Relaxed point defects in Al2MgGeN4 (Pmn21)

Each is one defect in a periodic cell, named by the atoms that it adds and removes. Nearby atoms may have rearranged, and its site needn't be the most stable one. Unless it was free, the lattice is the bulk crystal's, which may come from another functional.

One interstitial N atom (Al16Ge8Mg8N33, charge -1), loosely relaxed in r2SCAN:
65
Lattice="6.3902 5.4445 -5.0776 6.3902 -5.4445 -5.0776 -6.3902 5.4445 -5.0776" pbc="T T T"
N 6.258 4.395 -13.101
Al 4.713 3.541 -12.651
Al 7.986 3.686 -12.706
N 1.719 3.617 -10.868
N 6.406 1.117 -10.8
N 4.652 3.58 -10.768
N 8.122 3.613 -10.816
N 1.72 9.055 -10.799
N 3.255 0.85 -10.68
N 9.612 0.91 -10.609
N 3.205 6.348 -10.634
Al 1.665 1.822 -10.155
Al 8.014 1.856 -10.152
Mg 0.044 4.549 -10.171
Mg 6.388 4.517 -10.188
Al 4.78 1.829 -10.124
Ge 3.177 4.517 -10.122
Al 1.616 7.296 -10.145
Mg 0.045 10.059 -10.123
N 1.409 0.913 -8.428
N 2.017 2.281 -8.407
N 3.276 -1.144 -8.276
N 9.587 -1.045 -8.267
N -1.463 1.87 -8.272
N 4.957 1.883 -8.252
N 7.911 1.886 -8.268
N -1.523 7.267 -8.282
N 1.49 7.345 -8.267
N 3.272 4.565 -8.244
N 6.413 -0.837 -8.103
N 0.026 4.626 -8.062
N 6.424 4.584 -8.094
Mg 3.262 0.873 -7.659
Mg 9.594 0.926 -7.652
Al 4.86 -1.815 -7.612
Al 7.989 -1.803 -7.646
Ge -0.136 0.765 -7.561
Ge 6.427 0.978 -7.601
Al -1.55 3.632 -7.615
Al 8.004 3.639 -7.605
Al 4.805 3.659 -7.617
Al 1.678 3.803 -7.567
Ge -0.001 6.449 -7.603
Mg 3.231 6.48 -7.635
N 6.406 -4.327 -5.78
N 4.721 -1.834 -5.724
N -0.005 1.062 -5.715
N 6.413 1.085 -5.721
N -1.679 3.589 -5.747
N 1.722 3.641 -5.699
N 4.717 3.619 -5.728
N 3.216 0.89 -5.559
Al 4.83 -3.597 -5.082
Ge 3.22 -0.934 -5.076
Al -1.594 1.844 -5.072
Al 1.617 1.844 -5.117
Al 4.805 1.847 -5.085
Ge -3.165 4.501 -5.062
Ge 3.233 4.524 -5.058
Mg 0.002 4.579 -5.12
N 3.223 -1.082 -3.201
N -1.439 1.896 -3.209
N 1.513 1.877 -3.23
Mg 3.19 0.877 -2.594
Ge 0.026 0.968 -2.558

One interstitial N atom (Al16Ge8Mg8N33, charge -3), relaxed in r2SCAN:
65
Lattice="6.3902 5.4445 -5.0776 6.3902 -5.4445 -5.0776 -6.3902 5.4445 -5.0776" pbc="T T T"
Al 7.935 3.841 -12.837
N 6.092 4.457 -12.729
Al 4.601 3.548 -12.573
N 8.133 3.602 -10.878
N 1.71 8.959 -10.934
N 6.381 1.128 -10.814
N 1.663 3.517 -10.792
N 3.266 0.857 -10.696
N 4.54 3.517 -10.686
N 9.584 0.908 -10.637
N 3.183 6.297 -10.628
Mg 6.326 4.53 -10.468
Al 7.992 1.867 -10.194
Al 1.594 7.274 -10.197
Al 4.755 1.794 -10.115
Mg 0.021 4.514 -10.131
Ge 3.103 4.472 -10.085
Mg 0.056 10.004 -10.094
Al 1.584 1.619 -9.998
N 1.466 -0.052 -8.941
N 7.872 1.827 -8.313
N -1.438 1.851 -8.311
N -1.583 7.305 -8.302
N 1.438 7.407 -8.324
N 3.414 -1.244 -8.23
N 9.518 -1.051 -8.249
N 4.866 1.843 -8.235
N 1.484 2.204 -8.188
N 3.2 4.524 -8.204
N 6.394 4.533 -8.204
N 6.436 -0.872 -8.099
N -0.026 4.694 -8.046
Mg 3.059 0.837 -7.764
Ge 0.14 0.891 -7.726
Mg 9.626 0.914 -7.655
Al 7.978 3.599 -7.697
Mg 3.192 6.517 -7.683
Al 4.934 -1.892 -7.599
Al 7.969 -1.857 -7.592
Ge 6.378 0.941 -7.614
Al -1.579 3.612 -7.622
Al 4.788 3.652 -7.639
Ge -0.042 6.518 -7.625
Al 1.588 3.827 -7.526
N 6.341 -4.376 -5.838
N 0.03 1.119 -5.777
N -1.754 3.59 -5.763
N 4.736 -1.859 -5.723
N 6.375 1.046 -5.733
N 4.699 3.62 -5.73
N 1.697 3.673 -5.666
N 3.191 0.885 -5.609
Al 4.811 -3.62 -5.098
Ge 3.21 -0.949 -5.138
Al -1.579 1.838 -5.134
Al 4.764 1.837 -5.112
Al 1.599 1.853 -5.128
Mg -0.065 4.566 -5.124
Ge -3.312 4.515 -4.98
Ge 3.207 4.533 -5.043
N 3.205 -1.101 -3.257
N -1.427 1.834 -3.257
N 1.514 1.846 -3.231
Mg 3.174 0.841 -2.582
Ge 0.021 0.899 -2.604

One interstitial N atom (Al16Ge8Mg8N33, charge +2, atomic moments summing to 0.7 μB), loosely relaxed in r2SCAN:
65
Lattice="6.3902 5.4445 -5.0776 6.3902 -5.4445 -5.0776 -6.3902 5.4445 -5.0776" pbc="T T T"
N 6.424 4.604 -13.183
Al 4.823 3.675 -12.709
Al 8.047 3.726 -12.71
N 6.428 1.076 -10.802
N 1.764 3.586 -10.826
N 4.72 3.596 -10.836
N 8.12 3.599 -10.837
N 1.738 9.055 -10.834
N 9.605 0.874 -10.651
N 3.225 0.892 -10.645
N 3.22 6.321 -10.632
Al 1.629 1.833 -10.171
Al 4.791 1.849 -10.162
Al 8.054 1.848 -10.155
Ge 3.241 4.5 -10.167
Mg 6.416 4.554 -10.204
Al 1.647 7.302 -10.189
N -0.572 4.402 -8.478
N 9.611 -1.084 -8.299
N 3.248 -1.024 -8.304
N -1.519 1.779 -8.28
N 1.514 1.868 -8.279
N 4.932 1.885 -8.29
N 7.905 1.878 -8.285
N 3.296 4.395 -8.293
N -1.441 7.335 -8.279
N 1.592 7.421 -8.3
N 6.4 4.606 -8.107
N 6.421 -0.866 -8.012
N 0.471 4.801 -8.035
Al 4.793 -1.833 -7.657
Mg 9.552 0.833 -7.65
Mg 3.251 0.904 -7.661
Mg 3.247 6.368 -7.669
Al 8.048 -1.854 -7.641
Ge 0.022 0.964 -7.602
Ge 6.416 1.001 -7.636
Al -1.947 3.396 -7.57
Al 1.893 3.501 -7.556
Al 4.869 3.644 -7.623
Al 7.929 3.645 -7.627
Ge 0.105 6.753 -7.54
N 4.664 -1.877 -5.755
N -1.684 3.594 -5.763
N 6.416 -4.353 -5.736
N 0.026 1.084 -5.737
N 6.43 1.11 -5.75
N 1.737 3.588 -5.727
N 4.71 3.59 -5.745
Mg 6.413 -0.896 -5.606
N 3.232 0.883 -5.548
Al 4.803 -3.639 -5.096
Ge 3.197 -0.935 -5.087
Al -1.573 1.816 -5.081
Al 1.627 1.809 -5.072
Al 4.824 1.834 -5.096
Ge -3.179 4.529 -5.094
Mg 0.025 4.529 -5.071
Ge 3.24 4.511 -5.084
Mg 6.418 4.561 -5.125
N 3.104 -1.062 -3.217
N -1.451 1.875 -3.213
N 1.518 1.856 -3.202
Mg 3.23 0.906 -2.587
Ge 0.027 0.97 -2.534

One interstitial N atom (Al16Ge8Mg8N33, charge -2, atomic moments summing to 0.7 μB), loosely relaxed in r2SCAN:
65
Lattice="6.3902 5.4445 -5.0776 6.3902 -5.4445 -5.0776 -6.3902 5.4445 -5.0776" pbc="T T T"
Al 7.957 3.783 -12.781
N 6.099 4.442 -12.679
Al 4.588 3.524 -12.612
N 8.141 3.595 -10.858
N 1.733 8.974 -10.916
N 6.368 1.12 -10.812
N 1.67 3.54 -10.806
N 4.554 3.511 -10.723
N 3.199 0.83 -10.616
N 9.584 0.906 -10.638
N 3.19 6.304 -10.636
Mg 6.342 4.526 -10.427
Al 7.988 1.856 -10.186
Mg 0.018 4.531 -10.151
Al 1.597 7.272 -10.19
Mg 0.062 10.005 -10.196
Al 4.743 1.789 -10.108
Ge 3.124 4.481 -10.102
Al 1.55 1.706 -10.037
N 1.264 -0.116 -8.792
N 3.386 -1.204 -8.275
N 9.519 -1.05 -8.264
N 7.874 1.835 -8.306
N -1.443 1.855 -8.312
N -1.59 7.277 -8.297
N 1.442 7.392 -8.313
N 4.866 1.848 -8.234
N 1.506 2.191 -8.222
N 3.217 4.518 -8.224
N 6.399 4.545 -8.183
N 6.426 -0.862 -8.105
N -0.011 4.681 -8.062
Mg 3.061 0.847 -7.759
Mg 9.622 0.913 -7.663
Ge 0.117 0.951 -7.68
Al 7.988 3.603 -7.694
Mg 3.196 6.495 -7.679
Al 4.91 -1.867 -7.614
Al 7.963 -1.84 -7.605
Ge 6.379 0.95 -7.614
Al -1.565 3.62 -7.647
Al 4.792 3.649 -7.639
Al 1.608 3.818 -7.551
Ge -0.041 6.499 -7.622
N 6.349 -4.364 -5.835
N 0.039 1.119 -5.763
N -1.706 3.577 -5.782
N 4.728 -1.852 -5.735
N 6.38 1.06 -5.734
N 4.703 3.616 -5.728
N 1.71 3.661 -5.688
N 3.19 0.882 -5.615
Al 4.805 -3.614 -5.104
Ge 3.214 -0.942 -5.124
Al -1.575 1.825 -5.128
Al 4.763 1.83 -5.112
Al 1.615 1.856 -5.118
Ge 3.209 4.532 -5.055
Mg -0.031 4.565 -5.127
Ge -3.219 4.447 -5.04
N -1.439 1.851 -3.254
N 3.211 -1.091 -3.244
N 1.516 1.855 -3.225
Ge 0.018 0.92 -2.608
Mg 3.158 0.842 -2.548

One interstitial Mg atom (Al16Ge8Mg9N32, charge +2), loosely relaxed in r2SCAN:
65
Lattice="6.3902 5.4445 -5.0776 6.3902 -5.4445 -5.0776 -6.3902 5.4445 -5.0776" pbc="T T T"
N 6.391 4.554 -13.162
Al 4.799 3.611 -12.689
Al 7.983 3.611 -12.689
N 6.391 1.049 -10.821
N 1.641 3.53 -10.764
N 4.654 3.581 -10.814
N 8.128 3.581 -10.814
N 1.735 9.055 -10.805
N 3.285 0.805 -10.676
N 9.498 0.806 -10.676
N 3.179 6.297 -10.611
Al 1.759 1.678 -10.245
Al 4.807 1.824 -10.19
Al 7.976 1.824 -10.19
Mg 6.391 4.504 -10.171
Al 1.613 7.306 -10.154
Ge 3.172 4.471 -10.129
Mg 0.002 2.982 -9.354
N -1.457 1.887 -8.319
N 1.459 1.887 -8.318
N 4.87 1.898 -8.316
N 7.912 1.898 -8.316
N 3.192 4.371 -8.259
N -1.476 7.303 -8.281
N 1.478 7.302 -8.281
N 3.194 -1.061 -8.247
N 9.587 -1.061 -8.246
N 0 4.526 -8.059
N 6.391 4.579 -8.054
N 6.391 -0.829 -7.961
Ge 6.391 1.086 -7.695
Mg 3.164 6.332 -7.7
Al 4.77 -1.851 -7.62
Al 8.012 -1.851 -7.62
Ge 0.001 0.894 -7.575
Mg 3.195 0.916 -7.638
Mg 9.587 0.916 -7.638
Al 4.792 3.642 -7.608
Al 7.99 3.642 -7.608
Ge 0.001 6.378 -7.631
Al -1.654 3.642 -7.512
Al 1.657 3.642 -7.511
N 6.391 1.269 -5.816
N 6.392 -4.346 -5.676
N 4.75 -1.915 -5.687
Mg 6.39 -0.651 -5.75
N 0.001 1.034 -5.716
N -1.685 3.542 -5.666
N 1.687 3.543 -5.665
N 4.657 3.61 -5.727
N 3.213 0.852 -5.533
Al 4.634 -3.766 -5.166
Ge 3.22 -0.974 -5.051
Al 4.779 1.862 -5.076
Mg 0.001 4.537 -5.057
Mg 6.391 4.511 -5.11
Al -1.599 1.777 -5.048
Al 1.6 1.777 -5.047
Ge -3.17 4.459 -5.043
Ge 3.172 4.46 -5.042
N 3.2 -1.074 -3.181
N -1.491 1.841 -3.163
N 1.492 1.841 -3.162
Mg 3.228 0.888 -2.623
Ge 0 0.947 -2.506

One interstitial Al atom (Al17Ge8Mg8N32, charge +3), loosely relaxed in r2SCAN:
65
Lattice="6.3902 5.4445 -5.0776 6.3902 -5.4445 -5.0776 -6.3902 5.4445 -5.0776" pbc="T T T"
N 6.391 4.548 -13.156
Al 4.793 3.601 -12.688
Al 7.989 3.602 -12.688
N 6.392 1.023 -10.85
N 4.636 3.572 -10.816
N 8.145 3.572 -10.816
N 1.743 9.063 -10.801
N 3.291 0.797 -10.67
N 9.491 0.796 -10.67
N 1.584 3.518 -10.71
N 3.181 6.293 -10.621
Al 1.765 1.659 -10.271
Al 4.811 1.815 -10.197
Al 7.972 1.815 -10.197
Mg 6.391 4.49 -10.164
Al 1.618 7.314 -10.162
Ge 3.169 4.472 -10.117
Al 0.002 2.961 -9.332
N -1.396 1.929 -8.361
N 1.398 1.929 -8.36
N 4.871 1.905 -8.323
N 7.911 1.904 -8.323
N 3.192 4.374 -8.253
N -1.478 7.292 -8.289
N 1.48 7.293 -8.289
N 3.202 -1.06 -8.233
N 9.579 -1.06 -8.233
N 0 4.47 -8.143
N 6.391 4.587 -8.042
N 6.391 -0.82 -7.945
Mg 3.194 0.925 -7.654
Mg 9.588 0.925 -7.653
Ge 6.391 1.098 -7.695
Mg 3.163 6.332 -7.695
Ge 0.001 6.374 -7.659
Al 4.785 -1.845 -7.605
Al 7.997 -1.846 -7.606
Ge 0.001 0.873 -7.554
Al 4.793 3.645 -7.603
Al 7.989 3.645 -7.603
Al -1.668 3.651 -7.502
Al 1.67 3.651 -7.501
N 6.391 1.295 -5.82
N 6.391 -4.328 -5.658
Mg 6.391 -0.614 -5.741
N 0.002 1.027 -5.708
N -1.675 3.537 -5.666
N 1.677 3.537 -5.665
N 4.65 3.619 -5.723
N 4.808 -1.926 -5.633
N 3.211 0.848 -5.543
Al 4.627 -3.785 -5.191
Al 4.773 1.87 -5.084
Mg 6.391 4.502 -5.106
Ge 3.222 -0.974 -5.039
Al -1.6 1.773 -5.037
Al 1.602 1.773 -5.036
Ge -3.161 4.453 -5.033
Mg 0 4.531 -5.029
Ge 3.162 4.452 -5.033
N 3.2 -1.071 -3.176
N -1.494 1.847 -3.148
N 1.495 1.847 -3.146
Mg 3.23 0.887 -2.618
Ge 0 0.952 -2.508

One interstitial Al atom (Al17Ge8Mg8N32, charge +2, atomic moments summing to 0.6 μB), loosely relaxed in r2SCAN:
65
Lattice="6.3902 5.4445 -5.0776 6.3902 -5.4445 -5.0776 -6.3902 5.4445 -5.0776" pbc="T T T"
N 6.391 4.545 -13.157
Al 4.793 3.605 -12.685
Al 7.989 3.605 -12.685
N 6.391 1.02 -10.837
N 4.648 3.571 -10.813
N 8.134 3.571 -10.814
N 1.74 9.064 -10.804
N 3.298 0.798 -10.676
N 9.484 0.798 -10.676
N 1.581 3.509 -10.715
N 3.184 6.304 -10.618
Al 1.766 1.653 -10.276
Al 4.816 1.817 -10.191
Al 7.966 1.817 -10.191
Mg 6.391 4.489 -10.162
Al 1.619 7.317 -10.163
Ge 3.167 4.472 -10.127
Al 0.001 2.952 -9.331
N -1.401 1.925 -8.362
N 1.403 1.925 -8.362
N 4.864 1.905 -8.317
N 7.917 1.904 -8.317
N 3.192 4.379 -8.255
N -1.48 7.301 -8.292
N 1.482 7.301 -8.292
N 3.201 -1.053 -8.228
N 9.581 -1.053 -8.228
N 0.001 4.46 -8.146
N 6.391 4.579 -8.046
N 6.391 -0.827 -7.944
Ge 6.391 1.094 -7.698
Mg 3.159 6.336 -7.702
Ge 0.001 6.372 -7.655
Al 4.781 -1.847 -7.603
Al 8.001 -1.847 -7.603
Mg 3.189 0.927 -7.647
Mg 9.593 0.927 -7.647
Al 4.79 3.647 -7.606
Al 7.992 3.646 -7.606
Ge 0.001 0.872 -7.55
Al -1.667 3.651 -7.506
Al 1.669 3.651 -7.505
N 6.391 1.293 -5.82
N 6.391 -4.344 -5.653
Mg 6.391 -0.62 -5.736
N 0.001 1.024 -5.696
N -1.672 3.54 -5.668
N 1.674 3.54 -5.668
N 4.652 3.619 -5.727
N 4.811 -1.936 -5.638
N 3.208 0.859 -5.54
Al 4.626 -3.791 -5.197
Al 4.772 1.872 -5.085
Mg 6.391 4.501 -5.104
Ge 3.224 -0.973 -5.05
Al -1.6 1.778 -5.037
Al 1.602 1.779 -5.037
Ge -3.161 4.454 -5.032
Mg 0.001 4.533 -5.027
Ge 3.163 4.454 -5.032
N 3.2 -1.066 -3.177
N -1.496 1.848 -3.15
N 1.498 1.847 -3.15
Mg 3.233 0.891 -2.624
Ge 0.001 0.949 -2.508

One interstitial Ge atom (Al16Ge9Mg8N32, charge +4), loosely relaxed in r2SCAN:
65
Lattice="6.3902 5.4445 -5.0776 6.3902 -5.4445 -5.0776 -6.3902 5.4445 -5.0776" pbc="T T T"
N 6.401 4.591 -13.183
Al 7.965 3.571 -12.724
Al 4.796 3.671 -12.665
N 8.099 3.584 -10.852
N 1.668 8.971 -10.886
N 6.383 1.048 -10.786
N 1.695 3.601 -10.78
N 4.689 3.6 -10.779
N 9.581 0.895 -10.634
N 3.192 6.301 -10.605
N 3.191 0.812 -10.523
Mg 6.425 4.551 -10.251
Al 1.586 1.844 -10.207
Al 4.796 1.842 -10.207
Al 7.978 1.833 -10.165
Ge 3.192 4.496 -10.16
Al 1.595 7.233 -10.16
N 3.191 -1.297 -8.384
Mg 3.189 0.607 -8.415
N 9.582 -1.03 -8.26
N -1.435 1.868 -8.297
N 7.817 1.868 -8.296
N 1.45 7.267 -8.283
N 1.605 1.922 -8.199
N 4.775 1.922 -8.195
N 3.192 4.34 -8.225
N 6.483 4.648 -8.151
N -1.518 7.349 -8.195
N 6.371 -0.853 -8.106
N -0.096 4.647 -8.149
Al 1.434 3.795 -7.765
Al 4.952 3.799 -7.769
Al -1.611 3.623 -7.679
Al 7.995 3.623 -7.678
Mg 3.192 6.403 -7.66
Al 4.808 -1.873 -7.646
Al 7.978 -1.772 -7.589
Ge 0.011 0.957 -7.588
Ge 6.373 0.956 -7.587
Mg 9.582 0.96 -7.646
Mg -3.2 6.344 -7.598
Ge -0.027 6.432 -7.583
Ge 3.197 2.41 -6.824
N 4.675 -1.86 -5.774
N -1.675 3.526 -5.809
N 1.813 3.497 -5.845
N 4.573 3.497 -5.844
N 6.391 -4.397 -5.71
N 0.008 1.065 -5.73
N 6.377 1.064 -5.729
N 3.193 0.98 -5.539
Mg 6.349 -0.894 -5.172
Ge -3.198 4.319 -5.19
Al 4.796 -3.612 -5.089
Ge 3.192 -0.981 -5.132
Al -1.601 1.789 -5.083
Mg -0.025 4.52 -5.13
Mg 6.408 4.52 -5.13
Ge 3.192 4.585 -5.017
Al 1.501 1.786 -4.94
Al 4.885 1.785 -4.938
N 3.192 -1.039 -3.255
N -1.458 1.823 -3.206
N 1.511 1.906 -3.12
Ge 0.02 0.988 -2.507

One interstitial Ge atom (Al16Ge9Mg8N32, charge +2), loosely relaxed in r2SCAN:
65
Lattice="6.3902 5.4445 -5.0776 6.3902 -5.4445 -5.0776 -6.3902 5.4445 -5.0776" pbc="T T T"
N 6.391 4.571 -13.178
Al 4.82 3.601 -12.674
Al 7.962 3.601 -12.675
N 1.829 3.541 -10.973
N 6.391 1.092 -10.773
N 4.709 3.58 -10.803
N 8.073 3.58 -10.803
N 1.69 9.005 -10.83
N 3.22 0.839 -10.647
N 9.564 0.84 -10.645
N 3.193 6.297 -10.632
Al 1.667 1.794 -10.302
Al 4.787 1.827 -10.164
Al 7.995 1.827 -10.164
Ge 3.208 4.473 -10.176
Mg 6.391 4.517 -10.165
Al 1.589 7.243 -10.171
Ge 0.004 3.277 -9.051
N 3.113 -1.033 -8.267
N 9.669 -1.033 -8.265
N 4.875 1.875 -8.294
N 7.906 1.875 -8.294
N -1.426 1.964 -8.284
N 1.426 1.966 -8.283
N 3.196 4.369 -8.274
N -1.473 7.282 -8.28
N 1.475 7.282 -8.28
N 6.391 -0.874 -8.062
N 6.391 4.567 -8.088
Al 4.709 -1.855 -7.763
Al 8.073 -1.855 -7.763
Mg 3.195 0.914 -7.654
Mg 9.586 0.914 -7.653
Ge 6.39 1.024 -7.694
Mg 3.178 6.336 -7.676
Ge 0.001 0.889 -7.556
Al 4.815 3.628 -7.628
Al 7.967 3.628 -7.628
N 0.002 4.498 -7.573
Ge 0.001 6.424 -7.557
Al -1.774 3.644 -7.36
Al 1.776 3.646 -7.356
N 4.562 -1.904 -5.895
Mg 6.39 -0.9 -5.94
N 6.391 1.085 -5.795
N 4.702 3.561 -5.752
N 6.392 -4.394 -5.73
N 0.001 1.063 -5.718
N 3.199 0.854 -5.554
N -1.771 3.545 -5.554
N 1.773 3.546 -5.551
Al 4.727 -3.649 -5.22
Mg 0 4.532 -5.162
Ge 3.184 -0.97 -5.1
Al 4.803 1.799 -5.094
Mg 6.391 4.513 -5.128
Al -1.62 1.762 -5.037
Al 1.621 1.762 -5.037
Ge -3.277 4.49 -5.035
Ge 3.279 4.491 -5.032
N 3.195 -1.076 -3.197
N -1.496 1.808 -3.186
N 1.497 1.807 -3.185
Mg 3.215 0.89 -2.6
Ge 0 0.93 -2.535

One interstitial Ge atom (Al16Ge9Mg8N32, charge +3, atomic moments summing to 0.8 μB), loosely relaxed in r2SCAN:
65
Lattice="6.3902 5.4445 -5.0776 6.3902 -5.4445 -5.0776 -6.3902 5.4445 -5.0776" pbc="T T T"
N 6.387 4.583 -13.189
Al 7.978 3.611 -12.728
Al 4.803 3.667 -12.667
N 1.673 8.993 -10.869
N 6.43 1.036 -10.805
N 1.696 3.612 -10.8
N 4.688 3.612 -10.799
N 8.103 3.592 -10.846
N 9.582 0.881 -10.653
N 3.192 0.843 -10.569
N 3.192 6.314 -10.635
Al 1.543 1.843 -10.261
Al 4.841 1.843 -10.261
Al 7.997 1.835 -10.162
Ge 3.191 4.509 -10.17
Mg 6.413 4.548 -10.244
Al 1.608 7.247 -10.175
Mg 3.19 0.766 -8.462
N 3.191 -1.177 -8.363
N 9.582 -1.052 -8.264
N -1.489 1.864 -8.293
N 1.449 1.894 -8.334
N 4.933 1.894 -8.332
N 7.872 1.865 -8.293
N 3.192 4.391 -8.274
N 1.476 7.302 -8.299
N -1.475 7.335 -8.152
N 6.386 -0.861 -8.112
N -0.056 4.621 -8.137
N 6.44 4.621 -8.138
Al 1.489 3.714 -7.788
Al 4.895 3.716 -7.79
Al 4.795 -1.833 -7.65
Al -1.602 3.618 -7.662
Al 7.986 3.619 -7.662
Mg 3.192 6.391 -7.679
Al 7.97 -1.777 -7.589
Mg 9.582 0.941 -7.646
Ge -0.02 0.955 -7.627
Ge 6.403 0.955 -7.626
Ge 0.03 6.41 -7.587
Ge 3.194 2.302 -6.636
N 4.671 -1.853 -5.768
N -1.678 3.548 -5.792
N 1.788 3.484 -5.797
N 4.597 3.484 -5.798
N 6.344 -4.409 -5.728
N -0.005 1.065 -5.746
N 6.39 1.064 -5.745
N 3.193 0.949 -5.29
Mg 6.361 -0.897 -5.166
Ge -3.198 4.367 -5.178
Al 4.777 -3.61 -5.085
Ge 3.192 -0.989 -5.083
Al -1.614 1.802 -5.098
Mg -0.012 4.52 -5.134
Mg 6.395 4.52 -5.134
Ge 3.192 4.574 -5.019
Al 1.448 1.781 -4.884
Al 4.936 1.781 -4.884
N 3.192 -1.061 -3.214
N -1.483 1.857 -3.222
N 1.468 1.891 -3.074
Mg 3.191 0.901 -2.565
Ge -0.038 0.966 -2.51

One interstitial Ge atom (Al16Ge9Mg8N32, charge +1, atomic moments summing to 0.6 μB), loosely relaxed in r2SCAN:
65
Lattice="6.3902 5.4445 -5.0776 6.3902 -5.4445 -5.0776 -6.3902 5.4445 -5.0776" pbc="T T T"
N 6.384 4.566 -13.168
Al 4.818 3.607 -12.679
Al 7.959 3.607 -12.679
N 1.773 3.554 -10.966
N 4.682 3.591 -10.809
N 8.094 3.59 -10.807
N 1.697 9.017 -10.826
N 6.389 1.132 -10.741
N 9.585 0.84 -10.637
N 3.18 0.866 -10.634
N 3.179 6.293 -10.626
Al 1.592 1.833 -10.158
Al 4.753 1.839 -10.174
Al 8.024 1.838 -10.177
Ge 3.175 4.471 -10.174
Mg 6.388 4.513 -10.182
Al 1.591 7.253 -10.176
Ge -0.057 3.72 -9.165
N 3.129 -1.072 -8.269
N 9.652 -1.055 -8.269
N -1.47 1.921 -8.253
N 4.858 1.887 -8.315
N 7.941 1.891 -8.318
N 3.167 4.347 -8.272
N -1.468 7.278 -8.27
N 1.468 7.275 -8.277
N 1.548 1.819 -8.197
N 6.388 -0.859 -8.119
N 6.389 4.55 -8.092
Al 4.715 -1.902 -7.794
Al 8.061 -1.878 -7.77
Ge 6.401 1.078 -7.772
Mg 3.174 6.316 -7.66
Ge 0.021 0.926 -7.586
Mg 3.243 0.852 -7.615
Mg 9.586 0.889 -7.648
Al 4.799 3.626 -7.626
Al 7.976 3.629 -7.623
Ge -0.001 6.421 -7.526
Al 1.745 3.526 -7.391
Al -1.763 3.575 -7.354
N 0.011 4.504 -7.442
Mg 6.354 -0.775 -6.084
N 4.586 -1.947 -5.916
N 6.401 1.189 -5.887
N 6.393 -4.42 -5.717
N 0 1.052 -5.725
N 4.7 3.563 -5.749
N 1.786 3.513 -5.561
N 3.234 0.83 -5.525
N -1.779 3.533 -5.538
Mg 0.012 4.526 -5.206
Al 4.778 -3.654 -5.138
Ge 3.221 -0.99 -5.087
Al 4.817 1.799 -5.088
Mg 6.392 4.504 -5.115
Al -1.615 1.74 -5.043
Al 1.627 1.734 -5.045
Ge -3.273 4.51 -5.035
Ge 3.266 4.484 -5.042
N 3.21 -1.087 -3.182
N -1.49 1.766 -3.194
N 1.492 1.788 -3.191
Mg 3.209 0.886 -2.578
Ge 0.007 0.911 -2.512

N in place of one Mg atom (Al16Ge8Mg7N33, charge +1), loosely relaxed in r2SCAN:
64
Lattice="6.3902 5.4445 -5.0776 6.3902 -5.4445 -5.0776 -6.3902 5.4445 -5.0776" pbc="T T T"
N 6.395 4.559 -13.18
Al 4.788 3.612 -12.708
Al 7.958 3.592 -12.667
N 6.365 1.109 -10.861
N 1.725 3.58 -10.826
N 4.688 3.585 -10.823
N 8.092 3.551 -10.797
N 1.781 9.021 -10.819
N 9.575 0.847 -10.617
N 3.19 0.899 -10.646
N 3.213 6.328 -10.643
Al 4.802 1.825 -10.159
Al 7.973 1.762 -10.158
Al 1.574 1.854 -10.159
Ge 3.202 4.473 -10.155
Mg 6.4 4.493 -10.179
Al 1.618 7.256 -10.145
N 9.574 -1.083 -8.282
N -1.488 1.841 -8.251
N 1.484 1.849 -8.285
N 4.893 1.863 -8.283
N 7.877 1.854 -8.278
N 3.197 4.38 -8.286
N -1.49 7.304 -8.286
N 1.499 7.301 -8.278
N 3.194 -1.062 -8.239
N 0.023 4.589 -8.192
N 6.399 4.565 -8.067
N 6.36 -0.881 -7.87
Al -1.525 3.641 -7.888
Mg 9.571 0.882 -7.673
Al 4.798 -1.835 -7.565
Al 7.971 -1.821 -7.639
Ge 0.015 0.929 -7.616
Mg 3.198 0.947 -7.602
Ge 6.381 0.96 -7.623
Al 1.585 3.628 -7.645
Al 4.787 3.618 -7.617
Al 7.994 3.607 -7.638
Mg 3.18 6.333 -7.627
Ge -0.004 6.391 -7.632
N 1.742 3.511 -5.801
N 6.386 -4.39 -5.723
N 4.659 -1.898 -5.684
N 0.006 1.035 -5.734
N 6.403 1.136 -5.742
N 4.661 3.578 -5.741
N -1.43 3.729 -5.675
N 3.193 0.849 -5.524
Mg 6.403 -0.871 -5.249
N -0.467 4.28 -5.219
Al 4.769 -3.667 -5.076
Ge 3.174 -0.968 -5.07
Al 1.593 1.818 -5.072
Al 4.786 1.828 -5.079
Ge 3.149 4.468 -5.08
Mg 6.364 4.51 -5.133
Al -1.568 1.638 -5.013
Ge -3.361 4.635 -4.963
N 3.208 -1.072 -3.172
N -1.497 1.86 -3.185
N 1.477 1.854 -3.194
Mg 3.196 0.919 -2.607
Ge 0.01 0.946 -2.519
